Relaxed crystal structures

CrSe (P63/mmc), relaxed in r2SCAN:
{"group": "P6_3/mmc", "cell": {"a": 3.779, "c": 6.227}, "sites": [["Cr", "2a", 0, 0, 0], ["Se", "2c", "1/3", "2/3", 0.25]]}

CoSe (P4/nmm), relaxed in r2SCAN:
{"group": "P4/nmm", "origin": 2, "cell": {"a": 3.708, "c": 5.628}, "sites": [["Co", "2a", 0.75, 0.25, 0], ["Se", "2c", 0.25, 0.25, 0.2572]]}

CoSe (F-43m), relaxed in r2SCAN:
{"group": "F-43m", "cell": {"a": 5.521}, "sites": [["Co", "4a", 0, 0, 0], ["Se", "4c", 0.25, 0.25, 0.25]]}

CoFe2Se4 (I-4), relaxed in r2SCAN:
{"group": "I-4", "cell": {"a": 5.491, "c": 10.813}, "sites": [["Co", "2a", 0, 0, 0], ["Fe", "2b", 0, 0, 0.5], ["Fe", "2c", 0, 0.5, 0.25], ["Se", "8g", 0.2583, 0.2475, 0.1274]]}

CoFe3Se4 (P-42m), relaxed in r2SCAN:
{"group": "P-42m", "cell": {"a": 5.52, "c": 5.795}, "sites": [["Co", "1a", 0, 0, 0], ["Fe", "1d", 0.5, 0.5, 0], ["Fe", "2e", 0.5, 0, 0], ["Se", "4n", 0.2476, 0.2476, 0.2466]]}

BaCoSe2 (P4/nmm), relaxed in r2SCAN:
{"group": "P4/nmm", "origin": 2, "cell": {"a": 4.676, "c": 9.338}, "sites": [["Ba", "2c", 0.25, 0.25, 0.1995], ["Co", "2c", 0.25, 0.25, 0.5935], ["Se", "2c", 0.25, 0.25, 0.8506], ["Se", "2b", 0.75, 0.25, 0.5]]}

HgCoSe2 (I-42d), relaxed in r2SCAN:
{"group": "I-42d", "cell": {"a": 5.895, "c": 11.428}, "sites": [["Hg", "4a", 0, 0, 0], ["Co", "4b", 0, 0, 0.5], ["Se", "8d", 0.2927, 0.25, 0.125]]}

Hg2CoSe3 (P-4m2), relaxed in r2SCAN:
{"group": "P-4m2", "cell": {"a": 4.189, "c": 18.127}, "sites": [["Co", "2g", 0, 0.5, 0.0691], ["Hg", "2g", 0, 0.5, 0.7715], ["Hg", "2g", 0, 0.5, 0.4095], ["Se", "1a", 0, 0, 0], ["Se", "2f", 0.5, 0.5, 0.1374], ["Se", "2e", 0, 0, 0.3191], ["Se", "1c", 0.5, 0.5, 0.5]]}

CrSe (P42/mmc), relaxed in r2SCAN:
{"group": "P4_2/mmc", "cell": {"a": 3.739, "c": 6.826}, "sites": [["Cr", "2c", 0, 0.5, 0], ["Se", "2e", 0, 0, 0.25]]}
